Relaxed crystal structures

Rb2NpO4 (I4/mmm), relaxed in r2SCAN:
{"group": "I4/mmm", "cell": {"a": 4.333, "c": 13.879}, "sites": [["Np", "2a", 0, 0, 0], ["Rb", "4e", 0, 0, 0.3477], ["O", "4c", 0, 0.5, 0], ["O", "4e", 0, 0, 0.1373]]}

Cs2RbNpO5 (P4/mmm), relaxed in r2SCAN:
{"group": "P4/mmm", "cell": {"a": 6.634, "c": 4.349}, "sites": [["Np", "1a", 0, 0, 0], ["Rb", "1c", 0.5, 0.5, 0], ["Cs", "2e", 0, 0.5, 0.5], ["O", "1b", 0, 0, 0.5], ["O", "4j", 0.2083, 0.2083, 0]]}

Rb3NpO5 (P4/mmm), relaxed in r2SCAN:
{"group": "P4/mmm", "cell": {"a": 6.533, "c": 4.264}, "sites": [["Rb", "1a", 0, 0, 0], ["Rb", "2e", 0, 0.5, 0.5], ["Np", "1c", 0.5, 0.5, 0], ["O", "1d", 0.5, 0.5, 0.5], ["O", "4j", 0.2882, 0.2882, 0]]}

RbK2NpO4 (P4/mmm), relaxed in r2SCAN:
{"group": "P4/mmm", "cell": {"a": 4.374, "c": 9.468}, "sites": [["Np", "1a", 0, 0, 0], ["Rb", "1b", 0, 0, 0.5], ["K", "2h", 0.5, 0.5, 0.1882], ["O", "2f", 0, 0.5, 0], ["O", "2g", 0, 0, 0.2062]]}

RbK2NpO4 (Pmna), relaxed in r2SCAN:
{"group": "Pmna", "cell": {"a": 6.2, "b": 9.401, "c": 6.198}, "sites": [["Rb", "2a", 0, 0, 0], ["K", "4h", 0, 0.3129, 0.4959], ["Np", "2d", 0, 0.5, 0], ["O", "4g", 0.25, 0.5033, 0.25], ["O", "4h", 0, 0.2903, 0.0087]]}

Cs4Rb2Np2O9 (Cmmm), relaxed in r2SCAN:
{"group": "Cmmm", "cell": {"a": 18.546, "b": 9.274, "c": 4.391}, "sites": [["Np", "4g", 0.1196, 0, 0], ["Rb", "4g", 0.3666, 0, 0], ["Cs", "4j", 0, 0.2295, 0.5], ["Cs", "4f", 0.25, 0.25, 0.5], ["O", "2a", 0, 0, 0], ["O", "4h", 0.1158, 0, 0.5], ["O", "4g", 0.2283, 0, 0], ["O", "8p", 0.1175, 0.2119, 0]]}

Cs4Rb2Np2O9 (R-3m), relaxed in r2SCAN:
{"group": "R-3m", "cell": {"a": 6.508, "c": 29.87}, "sites": [["Cs", "3a", 0, 0, 0], ["Cs", "3b", 0, 0, 0.5], ["Cs", "6c", 0, 0, 0.2542], ["Rb", "6c", 0, 0, 0.1257], ["Np", "6c", 0, 0, 0.3737], ["O", "9e", 0.5, 0, 0], ["O", "18h", 0.1927, -0.1927, 0.0806]]}

Cs2RbNpO5 (Cmcm), relaxed in r2SCAN:
{"group": "Cmcm", "cell": {"a": 9.397, "b": 12.785, "c": 6.445}, "sites": [["Np", "4c", 0, 0.114, 0.25], ["Rb", "4c", 0, 0.6219, 0.25], ["Cs", "8g", 0.2655, 0.3582, 0.25], ["O", "4a", 0, 0, 0], ["O", "8f", 0, 0.227, 0.0352], ["O", "8g", 0.2049, 0.1087, 0.25]]}
